Relaxed point defects in Zn2SiO4 (I-42d)

Each is one defect in a periodic cell, named by the atoms that it adds and removes. Nearby atoms may have rearranged, and its site needn't be the most stable one. Unless it was free, the lattice is the bulk crystal's, which may come from another functional.

One interstitial O atom (O9Si2Zn4), relaxed in r2SCAN with the lattice free:
15
Lattice="3.4824 3.4199 -3.2716 0.0271 -6.9096 6.4964 -6.9211 -7.1068 -0.2453" pbc="T T T"
O -3.208 -5.857 -1.245
O -0.461 -1.292 -0.586
Zn -4.508 -5.354 0.165
O -1.254 -3.55 0.537
O -5.525 -6.982 0.59
Si 0.132 -3.579 1.427
O -3.169 -5.212 1.569
O -3.441 -9.208 2.01
Zn -5.077 -8.064 2.185
Zn -1.55 -5.957 2.328
O 0.037 -4.861 2.453
Si -3.462 -10.439 3.08
O -2.029 -7.183 3.746
Zn 1.275 -5.269 3.924
O -4.737 -10.541 4.074

One O vacancy (O31Si8Zn16, charge +1, atomic moments summing to 0.5 μB), loosely relaxed in r2SCAN:
55
Lattice="0 7.0128 -6.4413 7.0128 0 -6.4413 -7.0128 0 -6.4413" pbc="T T T"
Si 0.011 6.975 -19.176
O 0.153 4.878 -16.768
O -2.177 6.86 -15.412
Zn -1.062 5.274 -15.299
Si -3.499 7.006 -14.471
O 0.127 5.667 -13.8
Zn 1.794 4.666 -13.696
O 3.455 5.648 -13.621
O -3.621 5.662 -13.549
O -0.116 1.569 -13.336
O -1.329 3.615 -12.381
O 1.451 3.358 -12.262
Zn -2.355 5.263 -12.091
Si -0.016 2.768 -12.004
Zn 4.529 5.226 -12.05
O -1.331 6.921 -11.96
O 5.654 6.812 -11.888
O -0.115 2.036 -10.565
O -3.362 2.195 -10.571
O 3.612 2.177 -10.559
O -3.509 4.9 -10.569
O 3.227 4.906 -10.623
Zn -1.819 1.035 -10.434
Zn -5.19 5.88 -10.434
Zn 1.537 5.924 -10.349
Si -3.392 3.553 -9.654
Si 3.407 3.565 -9.717
O 2.191 0.119 -8.984
Zn 1.064 1.74 -8.964
Zn -0.957 5.364 -8.958
Zn -5.809 1.837 -8.864
O 2.066 3.421 -8.778
O -1.992 3.676 -8.799
O 4.78 3.705 -8.831
O -4.746 3.45 -8.729
Si 3.524 0.012 -8.046
O -0.074 1.349 -7.396
Zn 4.997 2.477 -7.405
O 0.135 5.763 -7.359
Zn -1.674 2.477 -7.268
O -3.306 1.369 -7.163
Zn 1.744 4.597 -7.223
O 3.539 1.332 -7.076
Si 0.017 0.012 -6.452
O 1.344 3.402 -5.719
O -1.355 3.61 -5.692
Zn -4.434 1.684 -5.646
Zn 2.376 1.744 -5.557
O -5.596 0.084 -5.479
O 1.334 0.089 -5.478
Si 0.006 3.526 -4.784
Zn -1.735 1.129 -4.03
O -0.095 2.198 -3.812
O 2.124 0.16 -2.453
O -2.074 0.02 -2.443

One O vacancy (O63Si16Zn32), relaxed in r2SCAN:
111
Lattice="7.0128 -7.0128 6.4413 7.0128 7.0128 6.4413 -7.0128 -7.0128 6.4413" pbc="T T T"
Zn 1.757 -1.093 2.41
O 0.11 -2.153 2.523
Si 3.505 -3.511 3.242
O 2.146 0.111 3.914
Zn -1.092 -1.746 4.027
O 2.144 -3.621 4.145
O -2.15 -3.392 4.141
Si 3.502 0.002 4.824
O -0.115 -5.669 5.51
O 0.098 -1.349 5.533
Zn -1.749 -4.592 5.641
Zn 1.735 -2.421 5.643
Zn 5.26 2.42 5.635
O -3.374 -5.686 5.739
O 3.606 -5.661 5.73
Zn 5.261 -4.583 5.686
O 3.385 -1.354 5.734
O 3.612 1.351 5.748
Si 7.016 -7 6.455
Si 7.009 -0.007 6.457
O 1.332 -3.626 7.142
O 5.659 3.621 7.136
Zn 2.404 -5.274 7.242
Zn -4.594 -5.241 7.231
O -1.379 -3.391 7.155
O 5.688 -3.33 7.188
Zn 4.555 -1.728 7.246
O -1.352 -7.142 7.342
O 1.342 -6.929 7.327
Zn 2.418 1.745 7.26
O 5.665 -7.102 7.376
O -5.659 -6.882 7.373
O 5.66 -0.122 7.382
O 1.34 0.109 7.366
Si -0.018 -3.509 8.062
Si 7.029 -3.412 8.136
Si 7.012 3.501 8.052
O 3.625 -4.847 8.731
O 3.366 -2.154 8.728
O -3.606 -9.168 8.765
O 3.394 -9.166 8.754
Zn -1.761 -5.93 8.835
O -3.409 -4.854 8.75
O 3.616 2.152 8.76
Zn 1.748 -8.098 8.851
Zn 5.282 -5.891 8.872
Zn 8.531 -1.246 8.933
Zn 1.732 -1.09 8.871
Zn 5.256 1.085 8.891
O 0.11 -9.174 8.976
O -0.119 -4.864 8.979
O 6.912 -4.79 9.02
O 0.098 -2.159 8.983
O 6.898 2.149 8.969
Si 3.507 -10.517 9.673
Si 3.518 -3.493 9.652
Si 10.501 -3.499 9.669
Zn 6.131 -1.802 10.222
O 4.897 -0.184 10.342
O 9.15 0.065 10.336
O -2.156 -7.119 10.353
O 4.864 -7.105 10.359
O 2.155 -6.897 10.352
O 2.181 0.098 10.36
Zn -1.094 -8.769 10.468
Zn 1.09 -5.254 10.479
Zn 8.104 -5.265 10.508
O 4.892 -3.354 10.541
Zn -1.092 -1.752 10.486
Zn 8.113 1.728 10.455
O 2.157 -10.632 10.596
O -2.159 -10.412 10.61
O 2.175 -3.619 10.583
O 9.148 -3.609 10.593
O -2.167 -3.392 10.579
Si 3.507 -7.002 11.273
Si 3.546 -0.038 11.265
Si 10.505 -0.011 11.257
O 7.114 -1.373 11.914
O -0.102 -12.654 11.986
O 0.103 -8.36 11.966
O -0.098 -5.657 11.997
O 6.882 -5.656 11.985
O 0.114 -1.341 11.983
Zn 1.749 -9.416 12.082
Zn 5.244 -4.562 12.062
Zn 1.751 -2.428 12.086
Zn 8.771 -2.413 12.114
O 3.396 -8.358 12.184
O 3.602 -5.651 12.197
O 3.389 -1.37 12.201
O 10.416 -1.354 12.193
Si 7 -0.024 12.845
Si 6.994 -7.013 12.896
O 1.358 -10.573 13.634
O 1.356 -3.637 13.585
O 8.369 -3.623 13.596
O 5.661 -3.412 13.592
Zn 4.547 -8.756 13.726
Zn 2.403 -5.312 13.731
Zn 4.596 -1.769 13.686
Zn 11.614 -1.74 13.699
O 5.645 -7.13 13.813
O 1.328 -6.966 13.852
Si 7.011 -3.519 14.508
O 3.325 -9.154 15.213
O 3.612 -4.863 15.21
Zn 5.255 -5.924 15.31
O 6.907 -4.869 15.428
O 4.861 -7.127 16.806
Zn 8.119 -5.277 16.918

One O vacancy (O31Si8Zn16, charge +2), loosely relaxed in HSE06:
55
Lattice="0 7.0128 -6.4413 7.0128 0 -6.4413 -7.0128 0 -6.4413" pbc="T T T"
Si 0.006 6.999 -19.195
O 0.103 4.882 -16.779
O -2.225 6.854 -15.409
Zn -1.076 5.273 -15.274
Si -3.507 6.994 -14.415
O 0.154 5.635 -13.795
Zn 1.829 4.646 -13.699
O 3.519 5.665 -13.671
O -3.63 5.639 -13.529
O -0.097 1.59 -13.361
Si 0.033 6.982 -12.893
O -1.33 3.599 -12.359
O 1.45 3.366 -12.242
Zn -2.376 5.238 -12.065
Zn 4.605 5.218 -12.057
Zn 2.547 1.675 -12.033
Si -0.011 2.772 -11.999
O -1.266 6.846 -11.908
O 5.639 6.851 -11.928
O 3.315 4.852 -10.669
O -0.116 2.018 -10.579
O -3.416 2.14 -10.587
O 3.613 2.148 -10.528
O -3.518 4.863 -10.525
Zn 2.033 6.203 -10.47
Zn -1.819 1.039 -10.425
Zn -5.213 5.852 -10.442
Si -3.45 3.482 -9.664
Si 3.414 3.539 -9.707
O 2.138 0.113 -8.992
Zn 1.041 1.762 -8.963
Zn -5.899 1.835 -8.792
O -2.051 3.549 -8.792
O 2.03 3.469 -8.836
O 4.767 3.699 -8.81
O -4.782 3.411 -8.724
Zn -1.459 5.311 -8.456
Si 3.466 0.07 -8.071
O -0.073 1.306 -7.384
Zn 5.003 2.472 -7.39
O 0.083 5.806 -7.414
Zn 1.708 4.627 -7.269
Zn -1.688 2.377 -7.23
O -3.318 1.327 -7.088
O 3.486 1.382 -7.119
O 1.324 3.465 -5.736
O -1.344 3.593 -5.729
Zn 2.34 1.834 -5.627
O -5.608 0.054 -5.506
O 1.377 0.104 -5.523
Si -0.004 3.53 -4.79
Zn -1.72 1.119 -4.056
O -0.082 2.191 -3.842
O -2.123 0.066 -2.449
O 2.106 0.158 -2.394

One O vacancy (O31Si8Zn16, charge +1, atomic moments summing to 0.5 μB), loosely relaxed in HSE06:
55
Lattice="0 7.0128 -6.4413 7.0128 0 -6.4413 -7.0128 0 -6.4413" pbc="T T T"
Si 0.01 6.979 -19.167
O 0.15 4.873 -16.765
O -2.183 6.864 -15.411
Zn -1.068 5.277 -15.297
Si -3.498 7.007 -14.468
O 0.125 5.671 -13.795
Zn 1.794 4.669 -13.695
O 3.453 5.656 -13.618
O -3.62 5.666 -13.55
O -0.117 1.564 -13.334
O -1.32 3.607 -12.381
O 1.444 3.355 -12.267
Zn 4.535 5.224 -12.053
Zn -2.347 5.262 -12.096
Si -0.014 2.754 -12.009
O -1.323 6.923 -11.954
O 5.656 6.812 -11.884
O -0.115 2.036 -10.568
O -3.367 2.198 -10.572
O 3.611 2.179 -10.557
O -3.504 4.894 -10.574
O 3.233 4.897 -10.625
Zn -1.824 1.037 -10.436
Zn -5.188 5.875 -10.433
Zn 1.552 5.924 -10.353
Si -3.392 3.552 -9.657
Si 3.408 3.563 -9.716
O 2.192 0.117 -8.984
Zn 1.07 1.743 -8.964
Zn -5.799 1.841 -8.868
Zn -0.971 5.366 -8.943
O 2.07 3.426 -8.78
O -1.997 3.671 -8.802
O 4.777 3.702 -8.831
O -4.741 3.455 -8.732
Si 3.521 0.011 -8.048
O -0.073 1.349 -7.399
Zn 5 2.471 -7.405
O 0.134 5.776 -7.355
Zn -1.676 2.474 -7.267
O -3.309 1.366 -7.161
Zn 1.741 4.604 -7.223
O 3.539 1.328 -7.081
Si 0.012 0.016 -6.457
O 1.339 3.404 -5.719
O -1.349 3.604 -5.689
Zn -4.438 1.684 -5.643
Zn 2.372 1.743 -5.564
O -5.599 0.083 -5.476
O 1.322 0.087 -5.481
Si 0.007 3.527 -4.783
Zn -1.732 1.134 -4.026
O -0.089 2.203 -3.812
O -2.08 0.025 -2.441
O 2.13 0.16 -2.45

One O vacancy (O31Si8Zn16), loosely relaxed in HSE06:
55
Lattice="0 7.0128 -6.4413 7.0128 0 -6.4413 -7.0128 0 -6.4413" pbc="T T T"
O 0.105 4.847 -16.805
O -2.16 6.917 -15.435
Zn -1.109 5.263 -15.313
Si 3.561 6.979 -14.499
O -0.103 1.366 -13.802
O 0.094 5.67 -13.815
Zn 1.75 4.615 -13.686
O -3.622 5.675 -13.608
O 3.403 5.652 -13.568
Si -0.015 6.999 -12.87
Zn 2.401 1.768 -12.09
O 1.355 3.46 -12.127
O -1.321 3.686 -12.12
Zn -2.46 5.288 -12.09
Zn 4.571 5.268 -12.044
O 5.679 6.903 -11.974
O -1.351 6.888 -11.937
Si 0.02 3.586 -11.182
O -3.381 2.168 -10.588
O 3.603 2.168 -10.574
O -3.65 4.855 -10.606
Zn -1.723 1.117 -10.483
O 3.352 4.867 -10.546
Zn -5.279 5.932 -10.467
Zn 1.545 5.763 -10.408
O -0.088 2.215 -10.293
Si -3.494 3.523 -9.676
Si 3.493 3.513 -9.647
Zn -0.892 5.218 -9.087
O 2.202 0.099 -8.969
O -2.109 6.844 -8.982
Zn -5.905 1.753 -8.872
Zn 1.124 1.725 -8.809
O -2.118 3.657 -8.798
O -4.828 3.398 -8.736
O 2.14 3.4 -8.733
O 4.84 3.615 -8.725
Si -3.524 0.004 -8.098
O 0.115 5.667 -7.411
O -0.113 1.344 -7.33
Zn -1.762 2.446 -7.277
O -3.418 1.359 -7.178
Zn 5.276 2.444 -7.193
Zn 1.753 4.594 -7.211
O 3.65 1.323 -7.134
Si -0.002 7.007 -6.475
O 1.346 3.358 -5.746
O -1.357 3.618 -5.747
Zn 2.414 1.681 -5.614
O 1.32 0.043 -5.484
O -5.668 0.108 -5.547
Si -0.006 3.496 -4.837
Zn -1.766 1.102 -3.999
O -0.119 2.157 -3.91
O 2.135 0.083 -2.573

One interstitial H atom (HO16Si4Zn8), relaxed in r2SCAN with the lattice free:
29
Lattice="0.0078 0.0155 -6.5002 -7.1455 -0.0158 0.0084 0.0159 7.057 -0.0166" pbc="T T T"
O -5.768 3.435 -5.878
Zn -4.593 1.833 -5.765
O -1.347 3.687 -5.823
Zn -2.462 5.33 -5.707
O -1.373 6.988 -5.621
O -5.913 0.303 -5.465
Si -7.106 3.61 -4.971
H -6.671 1.409 -4.574
O -3.452 2.225 -4.218
O -3.69 4.921 -4.221
Zn -1.908 1.059 -4.082
O -0.015 2.148 -4.061
Zn -5.338 5.996 -4.078
O -6.981 4.866 -3.953
Si -3.545 3.579 -3.292
O -4.911 0.147 -2.561
O -2.183 6.934 -2.569
O -4.891 3.463 -2.352
O -2.164 3.669 -2.405
Zn -1.059 5.313 -2.448
Zn -5.915 1.817 -2.261
Si -3.555 0.014 -1.641
O -0.149 1.386 -0.967
Zn -1.789 2.487 -0.867
Zn -5.317 4.674 -0.853
O -6.979 5.736 -0.923
O -3.435 1.391 -0.752
O -3.69 5.757 -0.692
Si -0.047 0.046 -0.026
